Relaxed structures: Cu4TiP2As2

One point defect at a time was put into Cu4TiP2As2: As-on-Ti antisite; Cu vacancy. The perfect cell has 36 atoms. Its lattice was held, and the atoms relaxed.

Cu4TiP2As2 (P4/mmm), relaxed in PBE (VASP):
{"group": "P4/mmm", "cell": {"a": 3.579, "c": 11.693}, "sites": [["As", "2h", 0.5, 0.5, 0.2778], ["Cu", "4i", 0, 0.5, 0.1343], ["P", "1a", 0, 0, 0], ["P", "1b", 0, 0, 0.5], ["Ti", "1d", 0.5, 0.5, 0.5]]}

A neutral As-on-Ti antisite in Cu4TiP2As2 (P4/mmm), 36-atom cell, relaxed in PBE (VASP):
{"group": "I4/mmm", "cell": {"a": 7.157, "c": 23.385}, "sites": [["As", "2b", 0, 0, 0.5], ["As", "4e", 0, 0, 0.1112], ["As", "4e", 0, 0, 0.3849], ["As", "8g", 0, 0.5, 0.1109], ["Cu", "16n", 0, 0.2493, 0.1827], ["Cu", "16n", 0, 0.2527, 0.3158], ["P", "8f", 0.25, 0.25, 0.25], ["P", "8h", 0.2461, 0.2461, 0], ["Ti", "2a", 0, 0, 0], ["Ti", "4c", 0, 0.5, 0]]}

A neutral Cu vacancy in Cu4TiP2As2 (P4/mmm), 36-atom cell, relaxed in PBE (VASP):
{"group": "Imm2", "cell": {"a": 7.157, "b": 7.157, "c": 23.385}, "sites": [["As", "4d", 0, 0.1752, 0.6091], ["As", "4d", 0, 0.1818, 0.3887], ["As", "4d", 0, 0.2588, 0.1159], ["As", "4d", 0, 0.2606, 0.8916], ["Cu", "2a", 0, 0, 0.1845], ["Cu", "2a", 0, 0, 0.2952], ["Cu", "2a", 0, 0, 0.8238], ["Cu", "2b", 0, 0.5, 0.1896], ["Cu", "2b", 0, 0.5, 0.3012], ["Cu", "2b", 0, 0.5, 0.6733], ["Cu", "2b", 0, 0.5, 0.819], ["Cu", "8e", 0.2322, 0.241, 0.6827], ["Cu", "8e", 0.2456, 0.2529, 0.3196], ["P", "4c", 0.2259, 0.5, 0.7464], ["P", "4c", 0.2283, 0, 0.7512], ["P", "4c", 0.2498, 0.5, 0.0017], ["P", "4c", 0.2498, 0, 0.0022], ["Ti", "4d", 0, 0.2543, 0.0038], ["Ti", "4d", 0, 0.2587, 0.5]]}
